Relaxed structures from a DFT study of the etch step (*Si)SiI3 + H2O(g) → *SiH + SiI3(OH)(g) (H2O breaking the last Si-Si back bond) on Si(111), with one H on each top Si atom

They can include metastable forms, forms that only their symmetry keeps from distorting, and reference structures, such as a clean host or a free molecule. Many lattices were held, and may come from another functional. Learned potentials proposed many of the starting structures, and made any amorphous part.

A slab (19 H, 3 I, 1 O and 55 Si atoms), relaxed in r2SCAN+rVV10 with the first 27 atoms held:
78
Lattice="11.531 0 0 -5.7655 9.9861 0 0 0 27.5" pbc="T T F"
H 1.922 1.11 6
H 5.765 1.11 6
H 9.609 1.11 6
H 0 4.438 6
H 3.844 4.438 6
H 7.687 4.438 6
H -1.922 7.767 6
H 1.922 7.767 6
H 5.766 7.767 6
Si 1.922 1.11 7.496
Si 5.765 1.11 7.496
Si 9.609 1.11 7.496
Si 0 4.438 7.496
Si 3.844 4.438 7.496
Si 7.687 4.438 7.496
Si -1.922 7.767 7.496
Si 1.922 7.767 7.496
Si 5.766 7.767 7.496
Si 0 0 8.28
Si 3.844 0 8.28
Si 7.687 0 8.28
Si -1.922 3.329 8.28
Si 1.922 3.329 8.28
Si 5.766 3.329 8.28
Si -3.844 6.657 8.28
Si 0 6.657 8.28
Si 3.844 6.657 8.28
Si 3.844 0.014 10.627
Si -1.922 3.331 10.617
Si 1.928 3.331 10.636
Si 5.76 3.332 10.637
Si 0.01 6.652 10.628
Si 3.845 6.656 10.64
Si 7.679 6.652 10.629
Si 1.925 9.983 10.62
Si 5.763 9.983 10.619
Si -0.001 2.217 11.387
Si 7.689 2.217 11.388
Si -1.92 5.552 11.392
Si -3.838 8.876 11.384
Si -0.004 8.876 11.383
Si 3.845 8.878 11.417
Si 3.844 2.229 11.458
Si 1.932 5.543 11.451
Si 5.758 5.543 11.453
Si -0.012 2.213 13.722
Si 7.699 2.213 13.723
Si -1.921 5.553 13.73
Si -3.836 8.876 13.718
Si -0.009 8.877 13.717
Si 3.843 2.213 13.839
Si 1.913 5.552 13.828
Si 5.775 5.553 13.832
Si 3.845 8.89 13.766
Si 1.887 1.092 14.509
Si 5.8 1.093 14.509
Si 9.61 1.119 14.523
Si -0.028 4.416 14.508
Si 7.719 4.416 14.509
Si -1.921 7.77 14.499
Si 1.909 7.8 14.508
Si 5.779 7.8 14.514
Si 3.843 4.444 14.63
H 1.789 1.032 15.994
H 5.897 1.033 15.995
H 9.609 1.161 16.012
H -0.113 4.36 15.995
H 7.807 4.36 15.995
H -1.918 7.777 15.995
H 1.844 7.882 15.991
H 5.841 7.887 15.996
Si 3.834 4.444 17.044
O 3.883 8.912 17.639
H 3.061 8.445 17.828
H 4.564 8.263 17.853
I 3.829 2.195 18.04
I 1.885 5.572 18.069
I 5.797 5.559 18.063

A slab (19 H, 3 I, 1 O and 55 Si atoms), relaxed in r2SCAN+rVV10 with the first 27 atoms held:
78
Lattice="11.531 0 0 -5.7655 9.9861 0 0 0 27.5" pbc="T T F"
H 1.922 1.11 6
H 5.765 1.11 6
H 9.609 1.11 6
H 0 4.438 6
H 3.844 4.438 6
H 7.687 4.438 6
H -1.922 7.767 6
H 1.922 7.767 6
H 5.766 7.767 6
Si 1.922 1.11 7.496
Si 5.765 1.11 7.496
Si 9.609 1.11 7.496
Si 0 4.438 7.496
Si 3.844 4.438 7.496
Si 7.687 4.438 7.496
Si -1.922 7.767 7.496
Si 1.922 7.767 7.496
Si 5.766 7.767 7.496
Si 0 0 8.28
Si 3.844 0 8.28
Si 7.687 0 8.28
Si -1.922 3.329 8.28
Si 1.922 3.329 8.28
Si 5.766 3.329 8.28
Si -3.844 6.657 8.28
Si 0 6.657 8.28
Si 3.844 6.657 8.28
Si 3.843 0 10.622
Si 11.529 -0.001 10.627
Si -1.921 3.328 10.627
Si 1.923 3.329 10.629
Si 5.768 3.33 10.629
Si -3.844 6.657 10.626
Si 0.004 6.656 10.628
Si 3.847 6.655 10.632
Si 1.925 9.985 10.629
Si 0.001 2.218 11.413
Si 3.846 2.216 11.405
Si 7.689 2.218 11.413
Si -1.92 5.549 11.406
Si 1.926 5.546 11.423
Si 5.77 5.547 11.423
Si -3.842 8.877 11.404
Si -0.001 8.878 11.404
Si 3.845 8.873 11.422
Si 3.845 2.216 13.749
Si -3.843 8.881 13.75
Si 0.002 2.218 13.764
Si 7.691 2.217 13.762
Si 1.928 5.536 13.78
Si 5.774 5.548 13.777
Si -1.92 5.551 13.752
Si -0.01 8.884 13.751
Si 3.856 8.873 13.779
Si 1.926 1.11 14.52
Si 5.767 1.113 14.521
Si 9.612 1.11 14.529
Si -0.006 4.437 14.524
Si 3.857 4.424 14.526
Si 7.701 4.435 14.523
Si -1.926 7.769 14.516
Si 1.911 7.771 14.499
Si 5.784 7.767 14.537
H 1.933 1.109 16.016
H 5.761 1.11 16.016
H 9.613 1.117 16.025
H -0.031 4.436 16.018
H 3.864 4.367 16.014
H 7.726 4.432 16.016
H -1.928 7.775 16.011
H 1.836 7.805 16.001
H 5.822 7.79 16.027
H 2.976 7.121 17.183
O 3.805 6.75 17.521
I 1.926 4.22 18.747
Si 3.775 5.817 18.848
I 5.912 4.664 18.857
I 3.535 7.176 20.856

A slab (19 H, 3 I, 1 O and 55 Si atoms), relaxed in r2SCAN+rVV10 with the first 27 atoms held:
78
Lattice="11.531 0 0 -5.7655 9.9861 0 0 0 27.5" pbc="T T F"
H 1.922 1.11 6
H 5.765 1.11 6
H 9.609 1.11 6
H 0 4.438 6
H 3.844 4.438 6
H 7.687 4.438 6
H -1.922 7.767 6
H 1.922 7.767 6
H 5.766 7.767 6
Si 1.922 1.11 7.496
Si 5.765 1.11 7.496
Si 9.609 1.11 7.496
Si 0 4.438 7.496
Si 3.844 4.438 7.496
Si 7.687 4.438 7.496
Si -1.922 7.767 7.496
Si 1.922 7.767 7.496
Si 5.766 7.767 7.496
Si 0 0 8.28
Si 3.844 0 8.28
Si 7.687 0 8.28
Si -1.922 3.329 8.28
Si 1.922 3.329 8.28
Si 5.766 3.329 8.28
Si -3.844 6.657 8.28
Si 0 6.657 8.28
Si 3.844 6.657 8.28
Si 3.842 0.014 10.622
Si 7.689 0.002 10.619
Si 11.528 0.003 10.624
Si 1.923 3.329 10.637
Si 5.764 3.334 10.638
Si 9.61 3.325 10.625
Si 0.011 6.648 10.621
Si 3.846 6.655 10.638
Si 7.676 6.652 10.624
Si 0 2.22 11.421
Si 3.844 2.231 11.446
Si 7.687 2.217 11.412
Si 1.933 5.541 11.446
Si -1.922 5.551 11.378
Si -3.841 8.874 11.378
Si -0.003 8.874 11.365
Si 3.842 8.879 11.409
Si 5.759 5.543 11.458
Si -1.923 5.565 13.707
Si -3.83 8.869 13.708
Si -0.016 8.869 13.69
Si 0.001 2.218 13.775
Si 3.846 2.212 13.821
Si 7.688 2.216 13.758
Si 1.915 5.552 13.82
Si 5.777 5.556 13.838
Si 3.838 8.877 13.758
Si 1.914 1.075 14.517
Si 5.78 1.071 14.505
Si 9.608 1.106 14.525
Si -0.037 4.446 14.514
Si 7.729 4.435 14.512
Si -1.918 7.77 14.5
Si 1.892 7.796 14.503
Si 5.783 7.806 14.51
Si 3.845 4.439 14.617
H 1.899 0.959 16.001
H 5.802 0.957 15.99
H 9.602 1.103 16.021
H 7.851 4.414 15.993
H -0.144 4.494 15.998
H -1.887 7.788 15.99
H 1.802 7.869 15.988
H 5.824 7.929 15.989
Si 3.83 4.432 17.009
O 7.653 6.669 17.581
H 6.745 6.942 17.763
H 7.666 5.749 17.87
I 1.882 3.308 18
I 5.785 3.301 18.014
I 3.822 6.696 18.007

A slab (19 H, 3 I, 1 O and 55 Si atoms), relaxed in r2SCAN+rVV10 with the first 27 atoms held:
78
Lattice="11.531 0 0 -5.7655 9.9861 0 0 0 27.5" pbc="T T F"
H 1.922 1.11 6
H 5.765 1.11 6
H 9.609 1.11 6
H 0 4.438 6
H 3.844 4.438 6
H 7.687 4.438 6
H -1.922 7.767 6
H 1.922 7.767 6
H 5.766 7.767 6
Si 1.922 1.11 7.496
Si 5.765 1.11 7.496
Si 9.609 1.11 7.496
Si 0 4.438 7.496
Si 3.844 4.438 7.496
Si 7.687 4.438 7.496
Si -1.922 7.767 7.496
Si 1.922 7.767 7.496
Si 5.766 7.767 7.496
Si 0 0 8.28
Si 3.844 0 8.28
Si 7.687 0 8.28
Si -1.922 3.329 8.28
Si 1.922 3.329 8.28
Si 5.766 3.329 8.28
Si -3.844 6.657 8.28
Si 0 6.657 8.28
Si 3.844 6.657 8.28
Si 0.002 0.004 10.619
Si 3.844 0.011 10.629
Si -1.918 3.328 10.62
Si 1.926 3.33 10.64
Si 5.76 3.332 10.637
Si 0.011 6.651 10.628
Si 3.845 6.651 10.636
Si 7.676 6.651 10.626
Si 1.92 9.985 10.617
Si 0 2.218 11.414
Si 7.69 2.218 11.389
Si -1.923 5.552 11.383
Si -3.841 8.873 11.383
Si -0.002 8.873 11.391
Si 3.845 8.879 11.388
Si 3.845 2.228 11.456
Si 1.932 5.543 11.452
Si 5.758 5.542 11.458
Si 7.7 2.212 13.724
Si -1.924 5.555 13.716
Si -3.837 8.868 13.716
Si -0.003 8.874 13.729
Si 3.845 8.889 13.723
Si -0.008 2.213 13.763
Si 3.845 2.209 13.835
Si 5.771 5.549 13.84
Si 1.915 5.553 13.829
Si 1.901 1.079 14.512
Si 5.802 1.093 14.51
Si 9.603 1.104 14.52
Si -0.033 4.433 14.511
Si 7.722 4.417 14.507
Si -1.922 7.765 14.498
Si 1.927 7.802 14.509
Si 5.765 7.804 14.506
Si 3.838 4.436 14.636
H 1.852 0.976 15.995
H 5.899 1.04 15.996
H 9.578 1.088 16.011
H -0.137 4.441 15.994
H 7.824 4.361 15.992
H -1.927 7.762 15.994
H 1.931 7.907 15.995
H 5.767 7.922 15.991
Si 3.845 4.447 17.049
O 0.098 2.263 17.66
H 0.989 1.934 17.833
H 0.162 3.197 17.892
I 5.795 5.574 18.037
I 3.862 2.189 18.064
I 1.901 5.581 18.08

A free molecule (1 H, 3 I, 1 O and 1 Si atoms), relaxed in r2SCAN+rVV10:
6
pbc="F F F"
Si -0.21 -0.151 0.034
I 0.02 -0.197 2.464
I -2.542 -0.073 -0.611
I 0.885 -2.126 -0.894
O 0.454 1.204 -0.574
H 1.394 1.342 -0.42
